Relaxed surfaces of Zr2Nb2Rh (I4/mmm)

Miller indices refer to the conventional cell with roughly a = 3.4 Å, c = 16.8 Å. A slab's termination, or an adsorbate's site, needn't be the most stable one. Unless it was free, the lattice is the bulk crystal's, which may come from another functional.

A (001) slab (4 Nb, 2 Rh and 4 Zr atoms), relaxed in RPBE:
10
Lattice="4.7634 0 0 0 4.7634 0 0 0 23.459" pbc="T T F"
Rh 0 0 7.895
Zr 2.382 0 9.154
Zr 0 2.382 9.156
Nb 0 0 10.997
Nb 2.382 2.382 10.98
Nb 2.382 0 12.479
Nb 0 2.382 12.462
Zr 0 0 14.303
Zr 2.382 2.382 14.305
Rh 0 2.382 15.564

A (001) slab with N added as an adsorbate (1 N, 8 Nb, 4 Rh and 8 Zr atoms), relaxed in RPBE with the first 14 atoms held:
21
Lattice="4.7634 4.7634 0 -4.7634 4.7634 0 0 0 23.459" pbc="T T F"
Rh 0 0 6.645
Rh 0 4.763 6.645
Zr 0 2.382 7.906
Zr -2.382 4.763 7.904
Zr 2.382 4.763 7.904
Zr 0 7.145 7.906
Nb 0 0 9.747
Nb -2.382 2.382 9.73
Nb 2.382 2.382 9.73
Nb 0 4.763 9.747
Nb 0 2.382 11.212
Nb -2.382 4.763 11.229
Nb 2.382 4.763 11.229
Nb 0 7.145 11.212
Zr 2.383 2.479 13.165
Zr 0.092 4.763 13.161
Zr 4.673 4.763 13.158
Zr 2.383 7.047 13.165
N 2.383 4.763 13.391
Rh 0.002 2.38 14.392
Rh 0.002 7.147 14.392

A (001) slab with H added as an adsorbate (1 H, 8 Nb, 4 Rh and 8 Zr atoms), relaxed in r2SCAN with the first 14 atoms held:
21
Lattice="4.7181 4.7181 0 -4.7181 4.7181 0 0 0 23.3878" pbc="T T F"
Rh 0 0 6.646
Rh 0 4.718 6.646
Zr 0 2.359 7.883
Zr -2.359 4.718 7.881
Zr 2.359 4.718 7.881
Zr 0 7.077 7.883
Nb 0 0 9.717
Nb -2.359 2.359 9.701
Nb 2.359 2.359 9.701
Nb 0 4.718 9.717
Nb 0 2.359 11.171
Nb -2.359 4.718 11.186
Nb 2.359 4.718 11.186
Nb 0 7.077 11.171
Zr 2.359 2.372 13.019
Zr 0.013 4.718 13.013
Zr 4.705 4.718 13.013
Zr 2.359 7.064 13.019
H -2.359 4.718 13.159
Rh 0 2.359 14.266
Rh 0 7.077 14.266

A (001) slab with H added as an adsorbate (1 H, 8 Nb, 4 Rh and 8 Zr atoms), relaxed in r2SCAN with the first 14 atoms held:
21
Lattice="4.7181 4.7181 0 -4.7181 4.7181 0 0 0 23.3878" pbc="T T F"
Rh 0 0 6.646
Rh 0 4.718 6.646
Zr 0 2.359 7.883
Zr -2.359 4.718 7.881
Zr 2.359 4.718 7.881
Zr 0 7.077 7.883
Nb 0 0 9.717
Nb -2.359 2.359 9.701
Nb 2.359 2.359 9.701
Nb 0 4.718 9.717
Nb 0 2.359 11.171
Nb -2.359 4.718 11.186
Nb 2.359 4.718 11.186
Nb 0 7.077 11.171
Zr -2.362 2.381 13.005
Zr -0.024 4.72 13.006
Zr -4.687 4.722 13.057
Zr -2.366 7.042 13.055
Rh -0.026 2.38 14.239
Rh 0.012 7.064 14.252
H -3.481 5.867 14.634

A (001) slab with H added as an adsorbate (1 H, 8 Nb, 4 Rh and 8 Zr atoms), relaxed in r2SCAN with the first 14 atoms held:
21
Lattice="4.7181 4.7181 0 -4.7181 4.7181 0 0 0 23.3878" pbc="T T F"
Rh 0 0 6.646
Rh 0 4.718 6.646
Zr 0 2.359 7.883
Zr -2.359 4.718 7.881
Zr 2.359 4.718 7.881
Zr 0 7.077 7.883
Nb 0 0 9.717
Nb -2.359 2.359 9.701
Nb 2.359 2.359 9.701
Nb 0 4.718 9.717
Nb 0 2.359 11.171
Nb -2.359 4.718 11.186
Nb 2.359 4.718 11.186
Nb 0 7.077 11.171
Zr 0 0.016 13.043
Zr -2.343 2.359 13.039
Zr 2.34 2.359 13.041
Zr 0 4.702 13.043
Rh -0.004 2.359 14.265
Rh -0.002 7.077 14.253
H -0.007 2.359 15.9

A (001) slab with OH added as an adsorbate (1 H, 8 Nb, 1 O, 4 Rh and 8 Zr atoms), relaxed in r2SCAN with the first 14 atoms held:
22
Lattice="4.7181 4.7181 0 -4.7181 4.7181 0 0 0 23.3878" pbc="T T F"
Rh 0 0 6.646
Rh 0 4.718 6.646
Zr 0 2.359 7.883
Zr -2.359 4.718 7.881
Zr 2.359 4.718 7.881
Zr 0 7.077 7.883
Nb 0 0 9.717
Nb -2.359 2.359 9.701
Nb 2.359 2.359 9.701
Nb 0 4.718 9.717
Nb 0 2.359 11.171
Nb -2.359 4.718 11.186
Nb 2.359 4.718 11.186
Nb 0 7.077 11.171
Zr 2.353 2.398 13.016
Zr 0.047 4.712 13.007
Zr 4.682 4.713 13.041
Zr 2.354 7.049 13.05
O -2.437 4.641 13.536
Rh 0.008 2.368 14.273
Rh -0.039 7.041 14.274
H -2.212 4.871 14.459

A (001) slab with OH added as an adsorbate (1 H, 8 Nb, 1 O, 4 Rh and 8 Zr atoms), relaxed in r2SCAN with the first 14 atoms held:
22
Lattice="4.7181 4.7181 0 -4.7181 4.7181 0 0 0 23.3878" pbc="T T F"
Rh 0 0 6.646
Rh 0 4.718 6.646
Zr 0 2.359 7.883
Zr -2.359 4.718 7.881
Zr 2.359 4.718 7.881
Zr 0 7.077 7.883
Nb 0 0 9.717
Nb -2.359 2.359 9.701
Nb 2.359 2.359 9.701
Nb 0 4.718 9.717
Nb 0 2.359 11.171
Nb -2.359 4.718 11.186
Nb 2.359 4.718 11.186
Nb 0 7.077 11.171
Zr -2.363 2.371 12.969
Zr -0.011 4.719 12.971
Zr -4.664 4.735 13.117
Zr -2.375 7.019 13.122
Rh 0.04 7.037 14.249
Rh -0.162 2.512 14.252
O -3.258 5.625 14.655
H -2.713 5.083 15.241

A (001) slab with OH added as an adsorbate (1 H, 8 Nb, 1 O, 4 Rh and 8 Zr atoms), relaxed in r2SCAN with the first 14 atoms held:
22
Lattice="4.7181 4.7181 0 -4.7181 4.7181 0 0 0 23.3878" pbc="T T F"
Rh 0 0 6.646
Rh 0 4.718 6.646
Zr 0 2.359 7.883
Zr -2.359 4.718 7.881
Zr 2.359 4.718 7.881
Zr 0 7.077 7.883
Nb 0 0 9.717
Nb -2.359 2.359 9.701
Nb 2.359 2.359 9.701
Nb 0 4.718 9.717
Nb 0 2.359 11.171
Nb -2.359 4.718 11.186
Nb 2.359 4.718 11.186
Nb 0 7.077 11.171
Zr 0.013 4.722 12.991
Zr 4.705 4.722 12.991
Zr -2.359 7.065 13.006
Zr -2.359 2.386 13.125
Rh 0.012 2.357 14.237
Rh -0.012 7.075 14.237
O -2.359 2.489 15.244
H -2.359 3.286 15.781
